Relaxed surfaces of GaInTe2 (C2/c)

Miller indices refer to the conventional cell with roughly a = 17.2 Å, b = 8.4 Å, c = 7.3 Å, beta = 90.2°. A slab's termination, or an adsorbate's site, needn't be the most stable one. Unless it was free, the lattice is the bulk crystal's, which may come from another functional.

A (100) slab (8 Ga, 8 In and 16 Te atoms), relaxed in r2SCAN+rVV10:
32
Lattice="7.2858 0 0 0 8.4656 0 0 0 28.2563" pbc="T T F"
Te 6.558 1.194 7.152
Te 2.915 7.271 7.152
Te 3.107 3.312 7.33
Te 6.75 5.154 7.33
In 1.791 1.059 8.466
In 5.434 7.406 8.466
Ga 5.458 3.17 8.596
Ga 1.815 5.295 8.596
Ga 5.459 3.164 11.046
Ga 1.816 5.301 11.046
In 1.852 1.063 11.209
In 5.495 7.403 11.209
Te 0.519 3.318 12.323
Te 4.162 5.147 12.323
Te 4.377 1.194 12.509
Te 0.734 7.271 12.509
Te 2.875 3.038 15.747
Te 6.518 5.427 15.747
Te 6.732 0.914 15.933
Te 3.09 7.551 15.933
In 5.4 3.17 17.047
In 1.757 5.296 17.047
Ga 1.793 1.068 17.21
Ga 5.436 7.397 17.21
Ga 1.794 1.063 19.66
Ga 5.437 7.403 19.66
In 5.461 3.174 19.79
In 1.818 5.292 19.79
Te 4.145 0.921 20.927
Te 0.502 7.545 20.927
Te 0.694 3.039 21.104
Te 4.337 5.427 21.104

A (100) slab (12 Ga, 12 In and 24 Te atoms), relaxed in r2SCAN+rVV10 with the first 16 atoms held:
48
Lattice="7.2858 0 0 0 8.4656 0 0 0 36.8418" pbc="T T F"
Te 2.876 3.041 15.756
Te 6.519 5.425 15.756
Te 6.732 0.916 15.914
Te 3.089 7.55 15.914
In 5.404 3.162 17.051
In 1.761 5.303 17.051
Ga 1.79 1.059 17.196
Ga 5.433 7.407 17.196
Ga 1.785 1.059 19.645
Ga 5.428 7.407 19.645
In 5.457 3.162 19.791
In 1.814 5.303 19.791
Te 4.128 0.916 20.928
Te 0.485 7.55 20.928
Te 0.698 3.041 21.086
Te 4.341 5.425 21.086
Te 6.558 1.194 7.152
Te 2.915 7.271 7.152
Te 3.107 3.312 7.33
Te 6.75 5.154 7.33
In 1.791 1.059 8.466
In 5.434 7.406 8.466
Ga 5.458 3.17 8.596
Ga 1.815 5.295 8.596
Ga 5.459 3.164 11.046
Ga 1.816 5.301 11.046
In 1.852 1.063 11.209
In 5.495 7.403 11.209
Te 0.519 3.318 12.323
Te 4.162 5.147 12.323
Te 4.377 1.194 12.509
Te 0.734 7.271 12.509
Te 6.484 1.194 24.333
Te 2.841 7.271 24.333
Te 3.055 3.318 24.519
Te 6.698 5.147 24.519
In 1.722 1.063 25.633
In 5.365 7.403 25.633
Ga 5.401 3.164 25.795
Ga 1.758 5.301 25.795
Ga 5.402 3.17 28.246
Ga 1.76 5.295 28.246
In 1.784 1.059 28.375
In 5.427 7.406 28.375
Te 0.468 3.312 29.512
Te 4.111 5.154 29.512
Te 4.303 1.194 29.69
Te 0.66 7.271 29.69
